Relaxed crystal structures

Mg7Cd8SnSi16P32 (P-4), relaxed in r2SCANh:
{"group": "P-4", "cell": {"a": 11.471, "c": 10.277}, "sites": [["Sn", "1a", 0, 0, 0], ["Mg", "1c", 0.5, 0.5, 0], ["Mg", "2g", 0, 0.5, 0.0002], ["Mg", "4h", 0.2491, 0.2495, 0.4973], ["Cd", "4h", -0.0033, 0.2517, 0.2513], ["Cd", "4h", 0.5006, 0.2498, 0.2512], ["Si", "1b", 0, 0, 0.5], ["Si", "1d", 0.5, 0.5, 0.5], ["Si", "2g", 0, 0.5, 0.4978], ["Si", "4h", 0.2542, 0.2538, 0.0017], ["Si", "4h", 0.0002, 0.2529, 0.7489], ["Si", "4h", 0.4994, 0.2508, 0.7492], ["P", "4h", 0.1017, 0.1271, 0.6235], ["P", "4h", 0.6022, 0.1261, 0.6245], ["P", "4h", 0.1017, 0.6251, 0.6219], ["P", "4h", 0.6033, 0.6271, 0.6212], ["P", "4h", 0.3557, 0.3796, 0.1249], ["P", "4h", 0.8512, 0.3772, 0.1223], ["P", "4h", 0.3527, 0.8757, 0.1216], ["P", "4h", 0.1573, 0.1338, 0.1342]]}

Mg7Cd8SnSi16P32 (P2), relaxed in r2SCANh:
{"group": "P2", "cell": {"a": 11.465, "b": 10.243, "c": 11.474, "beta": 91.14}, "sites": [["Mg", "1a", 0, 0, 0], ["Mg", "1b", 0, 0.0137, 0.5], ["Mg", "1c", 0.5, 0.0124, 0], ["Mg", "2e", 0.2484, 0.513, 0.7515], ["Mg", "2e", 0.2533, 0.5143, 0.253], ["Cd", "2e", 0.0013, 0.7601, 0.2521], ["Cd", "2e", 0.248, 0.2627, 0.0019], ["Cd", "2e", 0.2482, 0.2652, 0.5023], ["Cd", "2e", 0.4957, 0.7667, 0.749], ["Sn", "1d", 0.5, 0.0535, 0.5], ["Si", "1a", 0, 0.5131, 0], ["Si", "1b", 0, 0.5129, 0.5], ["Si", "1c", 0.5, 0.5141, 0], ["Si", "1d", 0.5, 0.5103, 0.5], ["Si", "2e", 0.0036, 0.2627, 0.2477], ["Si", "2e", 0.2392, 0.0125, 0.7624], ["Si", "2e", 0.251, 0.7603, 0.0038], ["Si", "2e", 0.2517, 0.7644, 0.5051], ["Si", "2e", 0.2531, 0.0136, 0.2529], ["Si", "2e", 0.4954, 0.2625, 0.7541], ["P", "2e", 0.1001, 0.3882, 0.6289], ["P", "2e", 0.1049, 0.3924, 0.128], ["P", "2e", 0.1134, 0.1342, 0.8616], ["P", "2e", 0.1254, 0.1345, 0.3532], ["P", "2e", 0.1258, 0.6356, 0.899], ["P", "2e", 0.1289, 0.6351, 0.4007], ["P", "2e", 0.1459, 0.8895, 0.6263], ["P", "2e", 0.151, 0.8849, 0.1285], ["P", "2e", 0.3496, 0.8871, 0.8805], ["P", "2e", 0.3573, 0.8892, 0.3821], ["P", "2e", 0.3575, 0.1394, 0.666], ["P", "2e", 0.3741, 0.6316, 0.6038], ["P", "2e", 0.3766, 0.635, 0.1056], ["P", "2e", 0.3776, 0.1336, 0.1477], ["P", "2e", 0.3952, 0.389, 0.8763], ["P", "2e", 0.4001, 0.383, 0.3735]]}

Mg7Cd8SnSi16P32 (P2), no spin, relaxed in r2SCANh:
{"group": "P2", "cell": {"a": 11.465, "b": 10.243, "c": 11.474, "beta": 91.14}, "sites": [["Mg", "1a", 0, 0, 0], ["Mg", "1b", 0, 0.0137, 0.5], ["Mg", "1c", 0.5, 0.0124, 0], ["Mg", "2e", 0.2484, 0.513, 0.7515], ["Mg", "2e", 0.2533, 0.5143, 0.253], ["Cd", "2e", 0.0013, 0.7601, 0.2521], ["Cd", "2e", 0.2479, 0.2627, 0.0019], ["Cd", "2e", 0.2482, 0.2652, 0.5023], ["Cd", "2e", 0.4957, 0.7667, 0.749], ["Sn", "1d", 0.5, 0.0535, 0.5], ["Si", "1a", 0, 0.5131, 0], ["Si", "1b", 0, 0.5129, 0.5], ["Si", "1c", 0.5, 0.5141, 0], ["Si", "1d", 0.5, 0.5103, 0.5], ["Si", "2e", 0.0036, 0.2627, 0.2477], ["Si", "2e", 0.2392, 0.0125, 0.7624], ["Si", "2e", 0.251, 0.7603, 0.0038], ["Si", "2e", 0.2517, 0.7644, 0.5051], ["Si", "2e", 0.2531, 0.0136, 0.2529], ["Si", "2e", 0.4954, 0.2625, 0.7541], ["P", "2e", 0.1001, 0.3882, 0.6289], ["P", "2e", 0.1049, 0.3924, 0.128], ["P", "2e", 0.1134, 0.1342, 0.8616], ["P", "2e", 0.1254, 0.1345, 0.3532], ["P", "2e", 0.1258, 0.6356, 0.899], ["P", "2e", 0.1289, 0.6351, 0.4007], ["P", "2e", 0.1459, 0.8895, 0.6263], ["P", "2e", 0.151, 0.8849, 0.1285], ["P", "2e", 0.3496, 0.8871, 0.8805], ["P", "2e", 0.3573, 0.8892, 0.3821], ["P", "2e", 0.3575, 0.1394, 0.666], ["P", "2e", 0.3741, 0.6316, 0.6038], ["P", "2e", 0.3766, 0.635, 0.1056], ["P", "2e", 0.3776, 0.1336, 0.1477], ["P", "2e", 0.3952, 0.389, 0.8763], ["P", "2e", 0.4001, 0.383, 0.3735]]}

Mg7Cd8SnSi16P32 (P2), relaxed in HSEsol:
{"group": "P2", "cell": {"a": 11.397, "b": 10.19, "c": 11.403, "beta": 91.2}, "sites": [["Mg", "1a", 0, 0, 0], ["Mg", "1b", 0, 0.0159, 0.5], ["Mg", "1c", 0.5, 0.0147, 0], ["Mg", "2e", 0.2484, 0.5156, 0.7517], ["Mg", "2e", 0.2535, 0.5164, 0.2535], ["Cd", "2e", 0.0015, 0.7621, 0.2522], ["Cd", "2e", 0.248, 0.2648, 0.0022], ["Cd", "2e", 0.248, 0.2671, 0.5027], ["Cd", "2e", 0.496, 0.7695, 0.7486], ["Sn", "1d", 0.5, 0.0579, 0.5], ["Si", "1a", 0, 0.5152, 0], ["Si", "1b", 0, 0.5153, 0.5], ["Si", "1c", 0.5, 0.5156, 0], ["Si", "1d", 0.5, 0.5124, 0.5], ["Si", "2e", 0.0037, 0.2647, 0.2475], ["Si", "2e", 0.2384, 0.0142, 0.7631], ["Si", "2e", 0.2513, 0.7621, 0.0041], ["Si", "2e", 0.2522, 0.7671, 0.5056], ["Si", "2e", 0.2536, 0.0159, 0.2535], ["Si", "2e", 0.4952, 0.264, 0.7533], ["P", "2e", 0.1005, 0.3899, 0.6287], ["P", "2e", 0.1055, 0.3944, 0.1278], ["P", "2e", 0.1133, 0.1365, 0.863], ["P", "2e", 0.1257, 0.1368, 0.3537], ["P", "2e", 0.1253, 0.6383, 0.8987], ["P", "2e", 0.129, 0.6377, 0.4006], ["P", "2e", 0.1453, 0.8912, 0.6268], ["P", "2e", 0.1513, 0.8863, 0.1296], ["P", "2e", 0.3502, 0.8886, 0.8802], ["P", "2e", 0.3589, 0.8925, 0.383], ["P", "2e", 0.357, 0.1401, 0.6651], ["P", "2e", 0.3747, 0.6339, 0.6045], ["P", "2e", 0.3773, 0.637, 0.1063], ["P", "2e", 0.3774, 0.136, 0.1475], ["P", "2e", 0.3946, 0.3901, 0.8764], ["P", "2e", 0.3995, 0.3841, 0.3743]]}

Mg8PtCd7Si16P32 (P-4), relaxed in r2SCANh:
{"group": "P-4", "cell": {"a": 11.397, "c": 10.215}, "sites": [["Pt", "1a", 0, 0, 0], ["Cd", "1c", 0.5, 0.5, 0], ["Cd", "2g", 0, 0.5, 0.0001], ["Cd", "4h", 0.2489, 0.2478, 0.5025], ["Mg", "4h", 0.0023, 0.2451, 0.2404], ["Mg", "4h", 0.4997, 0.2512, 0.2529], ["Si", "1b", 0, 0, 0.5], ["Si", "1d", 0.5, 0.5, 0.5], ["Si", "2g", 0, 0.5, 0.5033], ["Si", "4h", 0.2524, 0.2505, -0.0037], ["Si", "4h", 0.0011, 0.2472, 0.7576], ["Si", "4h", 0.5024, 0.2487, 0.7479], ["P", "4h", 0.1025, 0.1218, 0.6302], ["P", "4h", 0.6057, 0.1216, 0.6258], ["P", "4h", 0.1028, 0.6266, 0.6308], ["P", "4h", 0.6016, 0.625, 0.6259], ["P", "4h", 0.3525, 0.3723, 0.128], ["P", "4h", 0.8529, 0.3754, 0.1294], ["P", "4h", 0.3548, 0.8714, 0.1277], ["P", "4h", 0.1426, 0.1189, 0.104]]}

Mg8PdCd7Si16P32 (P-4), relaxed in r2SCANh:
{"group": "P-4", "cell": {"a": 11.406, "c": 10.209}, "sites": [["Pd", "1a", 0, 0, 0], ["Cd", "1c", 0.5, 0.5, 0], ["Cd", "2g", 0, 0.5, 0.0001], ["Cd", "4h", 0.2488, 0.2478, 0.5023], ["Mg", "4h", 0.0023, 0.2452, 0.2403], ["Mg", "4h", 0.4997, 0.2511, 0.253], ["Si", "1b", 0, 0, 0.5], ["Si", "1d", 0.5, 0.5, 0.5], ["Si", "2g", 0, 0.5, 0.5028], ["Si", "4h", 0.2526, 0.2508, -0.0034], ["Si", "4h", 0.001, 0.2475, 0.7572], ["Si", "4h", 0.5023, 0.2488, 0.7479], ["P", "4h", 0.1024, 0.1218, 0.6303], ["P", "4h", 0.6057, 0.1217, 0.6261], ["P", "4h", 0.1027, 0.6263, 0.6304], ["P", "4h", 0.6017, 0.625, 0.6258], ["P", "4h", 0.3528, 0.3726, 0.1281], ["P", "4h", 0.8528, 0.3754, 0.1293], ["P", "4h", 0.3548, 0.8714, 0.1276], ["P", "4h", 0.144, 0.1198, 0.1054]]}

Mg7Cd8SnSi16P32 (P2), relaxed in r2SCANh:
{"group": "P2", "cell": {"a": 11.461, "b": 10.246, "c": 12.919, "beta": 117.43}, "sites": [["Sn", "1a", 0, 0.0526, 0], ["Mg", "1c", 0.5, 0.0131, 0], ["Mg", "2e", 0.2553, 0.0064, 0.4968], ["Mg", "2e", 0.8747, 0.5109, 0.2504], ["Mg", "2e", 0.6302, 0.5161, 0.752], ["Cd", "2e", 0.3776, 0.7612, 0.7518], ["Cd", "1b", 0, 0.2629, 0.5], ["Cd", "1d", 0.5, 0.2632, 0.5], ["Cd", "2e", 0.7488, 0.2651, 0.002], ["Cd", "2e", 0.1207, 0.7656, 0.2488], ["Si", "2e", 0.2518, 0.5136, 0.5018], ["Si", "1c", 0.5, 0.5132, 0], ["Si", "1a", 0, 0.5098, 0], ["Si", "2e", 0.3778, 0.2629, 0.7477], ["Si", "2e", 0.8703, 0.0127, 0.2629], ["Si", "1b", 0, 0.7585, 0.5], ["Si", "1d", 0.5, 0.7619, 0.5], ["Si", "2e", 0.7545, 0.7643, 0.0055], ["Si", "2e", 0.6289, 0.0134, 0.7533], ["Si", "2e", 0.123, 0.2621, 0.254], ["P", "2e", 0.6641, 0.388, 0.1286], ["P", "2e", 0.4209, 0.3915, 0.6277], ["P", "2e", 0.7937, 0.1345, 0.3627], ["P", "2e", 0.5514, 0.134, 0.8535], ["P", "2e", 0.8234, 0.6333, 0.3956], ["P", "2e", 0.5794, 0.6354, 0.9005], ["P", "2e", 0.7093, 0.8898, 0.1264], ["P", "2e", 0.4649, 0.8856, 0.6272], ["P", "2e", 0.04, 0.8865, 0.3794], ["P", "2e", 0.798, 0.8888, 0.8819], ["P", "2e", 0.9403, 0.14, 0.166], ["P", "2e", 0.9262, 0.6313, 0.1037], ["P", "2e", 0.6773, 0.6372, 0.6023], ["P", "2e", 0.7003, 0.1336, 0.6486], ["P", "2e", 0.0854, 0.3901, 0.3759], ["P", "2e", 0.8361, 0.3832, 0.8733]]}
